Relaxed structures from a DFT study of interstitial Li in SiC (P63mc); 4H polytype

They can include metastable forms, forms that only their symmetry keeps from distorting, and reference structures, such as a clean host or a free molecule. Many lattices were held, and may come from another functional.

A supercell with the defect (36 C, 1 Li and 36 Si atoms, charge +1), relaxed in r2SCAN:
73
Lattice="9.228 0 0 4.614 7.9917 0 0 0 10.0714" pbc="T T T"
Li 1.538 0.888 1.258
C 6.152 0.002 1.885
C 4.625 2.67 1.888
C 7.678 2.67 1.888
C 10.766 2.668 1.889
C 3.078 5.326 1.885
C 6.152 5.314 1.888
C 9.226 5.326 1.885
C 7.694 7.989 1.889
C 13.838 7.989 1.889
Si 6.154 1.778 2.525
Si 4.616 4.442 2.525
Si 7.693 4.442 2.525
Si 10.768 4.45 2.522
Si 9.238 7.101 2.522
Si 12.299 7.101 2.522
Si 3.134 1.81 2.571
Si 9.175 1.81 2.571
Si 6.155 7.041 2.571
C 3.087 1.785 4.434
C 6.158 1.782 4.414
C 9.229 1.785 4.434
C 4.621 4.445 4.414
C 7.696 4.445 4.414
C 10.772 4.445 4.409
C 6.158 7.104 4.434
C 9.233 7.11 4.409
C 12.311 7.11 4.409
Si 3.084 0 5.044
Si 6.155 0.003 5.034
Si 9.225 0 5.044
Si 4.625 2.672 5.048
Si 7.684 2.672 5.048
Si 10.769 2.674 5.044
Si 3.079 5.331 5.034
Si 6.155 5.321 5.048
Si 9.231 5.331 5.034
C 1.539 2.665 6.929
C 4.618 2.666 6.928
C 7.687 2.666 6.928
C 6.153 5.323 6.928
C 9.23 5.328 6.917
C 12.303 5.328 6.917
C 4.613 7.991 6.929
C 7.692 7.991 6.929
C 10.767 7.99 6.917
Si 1.536 0.886 7.543
Si 4.619 0.887 7.543
Si 7.681 0.887 7.543
Si 3.079 3.554 7.543
Si 9.221 3.554 7.543
Si 4.61 6.207 7.543
Si 7.69 6.207 7.543
Si 10.764 6.213 7.548
Si 6.15 3.549 7.56
C 1.532 0.883 9.441
C 4.622 0.887 9.437
C 7.67 0.887 9.438
C 3.08 3.557 9.438
C 9.211 3.556 9.437
C 4.604 6.196 9.437
C 7.687 6.196 9.438
C 10.76 6.21 9.445
C 6.146 3.547 9.453
Si 10.763 2.726 10.019
Si 7.743 7.957 10.019
Si 13.783 7.957 10.019
Si 4.613 2.663 10.07
Si 7.684 2.663 10.07
Si 6.149 5.323 10.07
Si 9.227 5.327 10.069
Si 12.298 5.327 10.069
Si 10.763 7.987 10.069

A supercell with the defect (128 C, 1 Li and 128 Si atoms, charge +1), relaxed in r2SCAN:
257
Lattice="12.304 0 0 6.152 10.6556 0 0 0 20.1428" pbc="T T T"
Si 7.689 2.663 -0.002
Si 6.151 5.327 -0.002
Li 1.537 0.887 1.258
C 6.152 0.001 1.886
C 9.228 0.002 1.886
C 4.63 2.673 1.887
C 7.69 2.665 1.886
C 10.75 2.673 1.887
C 13.842 2.67 1.888
C 3.077 5.327 1.886
C 6.153 5.327 1.886
C 9.226 5.327 1.886
C 12.302 5.327 1.886
C 4.615 7.991 1.886
C 7.69 7.972 1.887
C 10.764 7.99 1.886
C 13.842 7.992 1.886
C 9.233 10.653 1.888
C 18.452 10.653 1.888
Si 6.163 1.777 2.524
Si 9.218 1.777 2.524
Si 4.62 4.449 2.524
Si 7.69 4.44 2.522
Si 10.761 4.449 2.524
Si 13.843 4.453 2.523
Si 6.148 7.095 2.524
Si 9.234 7.095 2.524
Si 12.306 7.105 2.522
Si 15.379 7.105 2.522
Si 10.777 9.762 2.523
Si 13.843 9.767 2.522
Si 16.908 9.762 2.523
Si 3.135 1.81 2.57
Si 12.245 1.811 2.571
Si 7.691 9.699 2.571
C 3.083 1.781 4.433
C 6.155 1.778 4.415
C 9.229 1.778 4.415
C 12.3 1.781 4.434
C 4.617 4.442 4.415
C 7.692 4.442 4.414
C 10.767 4.442 4.415
C 13.844 4.441 4.412
C 6.154 7.104 4.415
C 9.23 7.104 4.415
C 12.306 7.106 4.412
C 15.382 7.106 4.412
C 7.692 9.763 4.434
C 10.768 9.769 4.412
C 13.844 9.769 4.412
C 16.92 9.77 4.412
Si 6.155 0.001 5.041
Si 9.227 0.001 5.041
Si 7.691 2.666 5.043
Si 3.078 5.33 5.041
Si 6.154 5.328 5.043
Si 9.228 5.328 5.043
Si 12.304 5.33 5.042
Si 4.614 7.991 5.041
Si 10.768 7.991 5.042
Si 13.843 7.993 5.04
Si 4.625 2.671 5.053
Si 10.757 2.671 5.054
Si 13.843 2.672 5.051
Si 7.691 7.98 5.054
Si 9.235 10.653 5.051
Si 18.451 10.653 5.051
C 0 0 6.929
C 3.077 0 6.929
C 6.152 0 6.925
C 9.228 0 6.925
C 1.538 2.665 6.929
C 4.616 2.665 6.931
C 7.69 2.664 6.927
C 10.764 2.665 6.932
C 3.076 5.328 6.925
C 6.152 5.328 6.927
C 9.228 5.328 6.927
C 12.304 5.328 6.925
C 4.614 7.992 6.925
C 7.69 7.989 6.932
C 10.766 7.992 6.925
C 13.842 7.992 6.924
Si 1.537 0.887 7.561
Si 4.615 0.887 7.561
Si 7.689 0.887 7.558
Si 10.763 0.887 7.561
Si 3.076 3.553 7.561
Si 6.153 3.552 7.562
Si 9.225 3.552 7.562
Si 12.302 3.553 7.561
Si 4.613 6.215 7.558
Si 7.689 6.213 7.562
Si 10.765 6.215 7.558
Si 13.841 6.216 7.557
Si 6.15 8.877 7.561
Si 9.228 8.877 7.561
Si 12.304 8.879 7.557
Si 15.379 8.879 7.557
C 7.688 0.886 9.449
C 4.612 6.214 9.449
C 10.764 6.214 9.449
C 13.84 6.214 9.448
C 12.302 8.878 9.448
C 15.378 8.878 9.448
C 1.536 0.886 9.45
C 4.612 0.886 9.45
C 10.764 0.886 9.45
C 3.074 3.55 9.45
C 6.15 3.55 9.451
C 9.225 3.55 9.451
C 12.302 3.55 9.45
C 7.688 6.213 9.451
C 6.15 8.878 9.45
C 9.226 8.878 9.45
Si -0.001 -0.001 10.074
Si 3.075 -0.001 10.074
Si 1.537 2.663 10.074
Si 4.613 2.663 10.074
Si 7.689 2.663 10.074
Si 10.765 2.663 10.074
Si 3.075 5.327 10.073
Si 6.151 5.327 10.074
Si 9.227 5.327 10.074
Si 12.303 5.327 10.073
Si 4.612 7.991 10.073
Si 7.689 7.99 10.074
Si 10.765 7.991 10.073
Si 13.841 7.991 10.071
Si 12.303 10.654 10.073
Si 15.379 10.654 10.073
C 0 0 11.96
C 3.076 0 11.96
C 6.152 0 11.959
C 9.228 0 11.959
C 1.538 2.664 11.96
C 4.614 2.664 11.96
C 7.69 2.664 11.96
C 10.766 2.664 11.96
C 3.076 5.328 11.959
C 6.152 5.328 11.96
C 9.228 5.328 11.96
C 12.304 5.328 11.959
C 4.614 7.992 11.959
C 7.69 7.991 11.96
C 10.766 7.992 11.959
C 13.842 7.991 11.958
Si 3.077 1.777 12.588
Si 6.153 1.776 12.588
Si 9.228 1.776 12.588
Si 12.305 1.777 12.588
Si 4.615 4.441 12.588
Si 7.691 4.44 12.588
Si 10.767 4.441 12.588
Si 13.843 4.441 12.587
Si 6.152 7.104 12.588
Si 9.229 7.104 12.588
Si 12.305 7.105 12.587
Si 15.38 7.105 12.587
Si 7.691 9.768 12.588
Si 10.767 9.768 12.587
Si 13.843 9.768 12.587
Si 16.918 9.768 12.587
C 3.078 1.778 14.483
C 6.154 1.777 14.482
C 9.229 1.777 14.482
C 12.306 1.778 14.483
C 4.616 4.442 14.482
C 7.692 4.442 14.483
C 10.768 4.442 14.482
C 13.844 4.442 14.482
C 6.153 7.105 14.482
C 9.231 7.105 14.482
C 12.307 7.106 14.48
C 15.381 7.106 14.48
C 7.692 9.769 14.483
C 10.768 9.769 14.482
C 13.844 9.769 14.48
C 16.92 9.769 14.482
Si 0 0.001 15.1
Si 3.078 0.001 15.1
Si 6.154 0 15.1
Si 9.228 0 15.1
Si 1.539 2.666 15.1
Si 4.616 2.666 15.099
Si 7.691 2.665 15.102
Si 10.765 2.666 15.099
Si 3.077 5.33 15.1
Si 6.153 5.329 15.102
Si 9.229 5.329 15.102
Si 12.305 5.33 15.1
Si 4.614 7.992 15.1
Si 7.691 7.991 15.099
Si 10.768 7.992 15.1
Si 13.843 7.993 15.101
C -0.001 -0.001 16.995
C 3.078 -0.001 16.995
C 9.226 -0.001 16.99
C 1.538 2.666 16.995
C 4.616 2.665 16.99
C 7.69 2.664 16.993
C 10.764 2.665 16.99
C 6.152 5.328 16.993
C 9.228 5.328 16.993
C 12.304 5.331 16.99
C 15.38 5.331 16.99
C 7.69 7.989 16.99
C 10.768 7.99 16.99
C 13.842 7.992 16.992
C 16.916 7.991 16.99
C 12.307 10.654 16.99
Si 1.537 0.888 17.608
Si 4.621 0.889 17.609
Si 7.689 0.888 17.619
Si 10.758 0.89 17.609
Si 3.081 3.557 17.609
Si 6.153 3.552 17.62
Si 9.225 3.552 17.62
Si 12.298 3.557 17.609
Si 4.614 6.215 17.619
Si 7.689 6.213 17.62
Si 10.765 6.215 17.619
Si 13.841 6.216 17.619
Si 6.149 8.871 17.609
Si 9.229 8.871 17.609
Si 12.304 8.878 17.619
Si 15.378 8.879 17.619
C 1.536 0.886 19.511
C 4.629 0.89 19.507
C 7.688 0.888 19.516
C 10.747 0.891 19.507
C 3.086 3.563 19.507
C 6.151 3.55 19.517
C 9.225 3.551 19.517
C 12.29 3.563 19.507
C 4.613 6.213 19.516
C 7.688 6.213 19.517
C 10.763 6.213 19.516
C 13.84 6.215 19.517
C 6.145 8.861 19.507
C 9.231 8.861 19.507
C 12.303 8.878 19.517
C 15.378 8.878 19.517
Si 4.618 2.666 20.139
Si 10.759 2.666 20.139
Si 13.841 2.732 20.088
Si 9.227 5.327 20.141
Si 12.3 5.338 20.14
Si 15.382 5.338 20.14
Si 7.689 7.984 20.139
Si 10.773 7.982 20.14
Si 13.841 7.991 20.141
Si 16.91 7.983 20.14
Si 9.286 10.62 20.088
Si 18.396 10.621 20.088
Si 12.314 10.652 20.14
Si 15.368 10.652 20.14

A supercell with the defect (36 C, 1 Li and 36 Si atoms, charge +1), relaxed in HSE06 with r2SCAN's correction to the forces for the k-mesh:
73
Lattice="9.2062 0 0 4.6031 7.9728 0 0 0 10.0483" pbc="T T T"
Li 1.534 0.886 1.255
C 6.137 0.002 1.881
C 4.614 2.664 1.883
C 7.66 2.663 1.883
C 10.74 2.661 1.885
C 3.071 5.313 1.881
C 6.137 5.301 1.883
C 9.204 5.313 1.881
C 7.676 7.97 1.885
C 13.805 7.97 1.885
Si 6.14 1.773 2.519
Si 4.605 4.431 2.519
Si 7.674 4.431 2.519
Si 10.743 4.44 2.516
Si 9.216 7.084 2.516
Si 12.27 7.084 2.516
Si 3.126 1.805 2.564
Si 9.154 1.805 2.564
Si 6.14 7.025 2.564
C 3.08 1.78 4.424
C 6.144 1.778 4.404
C 9.207 1.78 4.424
C 4.61 4.435 4.404
C 7.677 4.435 4.404
C 10.747 4.434 4.399
C 6.144 7.087 4.424
C 9.211 7.093 4.399
C 12.282 7.093 4.399
Si 3.077 0 5.033
Si 6.14 0.003 5.022
Si 9.204 0 5.033
Si 4.614 2.666 5.036
Si 7.666 2.666 5.036
Si 10.743 2.667 5.033
Si 3.071 5.319 5.022
Si 6.14 5.309 5.036
Si 9.209 5.319 5.022
C 1.535 2.659 6.913
C 4.607 2.66 6.912
C 7.669 2.66 6.912
C 6.138 5.311 6.912
C 9.208 5.316 6.902
C 12.274 5.316 6.902
C 4.602 7.972 6.913
C 7.674 7.972 6.913
C 10.741 7.971 6.902
Si 1.532 0.883 7.526
Si 4.608 0.885 7.526
Si 7.663 0.885 7.526
Si 3.071 3.546 7.526
Si 6.135 3.541 7.543
Si 9.199 3.546 7.526
Si 4.599 6.192 7.526
Si 7.672 6.192 7.526
Si 10.738 6.199 7.531
C 1.528 0.881 9.42
C 4.611 0.885 9.416
C 7.651 0.885 9.416
C 3.073 3.548 9.416
C 6.131 3.538 9.431
C 9.189 3.548 9.416
C 4.594 6.181 9.416
C 7.668 6.181 9.416
C 10.734 6.196 9.423
Si 4.602 2.657 10.047
Si 7.666 2.657 10.047
Si 10.737 2.719 9.996
Si 6.134 5.31 10.047
Si 9.205 5.314 10.046
Si 12.269 5.314 10.046
Si 7.724 7.939 9.996
Si 13.751 7.939 9.996
Si 10.737 7.968 10.046

A supercell with the defect (36 C, 1 Li and 36 Si atoms, charge +1), relaxed in PBEsol with r2SCAN's correction to the forces for the k-mesh:
73
Lattice="9.2371 0 0 4.6185 7.9995 0 0 0 10.0796" pbc="T T T"
Li 1.539 0.889 1.26
C 6.158 0.002 1.887
C 4.631 2.673 1.888
C 7.685 2.673 1.888
C 10.776 2.67 1.89
C 3.081 5.331 1.887
C 6.158 5.318 1.888
C 9.235 5.331 1.887
C 7.702 7.997 1.89
C 13.851 7.996 1.89
Si 6.161 1.779 2.527
Si 4.621 4.446 2.527
Si 7.7 4.446 2.527
Si 10.779 4.454 2.524
Si 9.247 7.108 2.523
Si 12.311 7.108 2.524
Si 3.137 1.812 2.573
Si 9.184 1.812 2.573
Si 6.161 7.048 2.573
C 3.09 1.787 4.439
C 6.164 1.784 4.418
C 9.239 1.787 4.439
C 10.783 4.449 4.413
C 4.625 4.45 4.418
C 7.704 4.45 4.418
C 6.164 7.111 4.439
C 9.243 7.117 4.413
C 12.323 7.117 4.413
Si 3.088 0 5.049
Si 6.161 0.003 5.037
Si 9.235 0 5.049
Si 10.78 2.677 5.049
Si 3.082 5.337 5.037
Si 9.241 5.337 5.037
Si 4.63 2.675 5.052
Si 7.692 2.675 5.052
Si 6.161 5.327 5.052
C 1.54 2.668 6.935
C 4.623 2.668 6.934
C 7.695 2.668 6.934
C 6.159 5.328 6.934
C 9.24 5.334 6.923
C 12.315 5.334 6.923
C 4.618 7.998 6.935
C 7.7 7.998 6.935
C 10.777 7.997 6.923
Si 1.538 0.886 7.55
Si 4.623 0.888 7.549
Si 7.689 0.888 7.55
Si 3.082 3.558 7.55
Si 9.23 3.558 7.55
Si 4.615 6.213 7.55
Si 7.698 6.213 7.55
Si 6.156 3.553 7.567
Si 10.775 6.219 7.554
C 1.533 0.883 9.449
C 4.626 0.889 9.445
C 7.676 0.889 9.445
C 3.084 3.56 9.445
C 9.218 3.56 9.445
C 4.609 6.201 9.445
C 7.694 6.201 9.445
C 6.151 3.55 9.461
C 10.77 6.217 9.452
Si 10.773 2.729 10.027
Si 7.75 7.965 10.027
Si 13.796 7.965 10.027
Si 4.617 2.666 10.078
Si 7.691 2.665 10.078
Si 6.154 5.328 10.078
Si 9.236 5.332 10.078
Si 12.31 5.332 10.078
Si 10.773 7.994 10.077
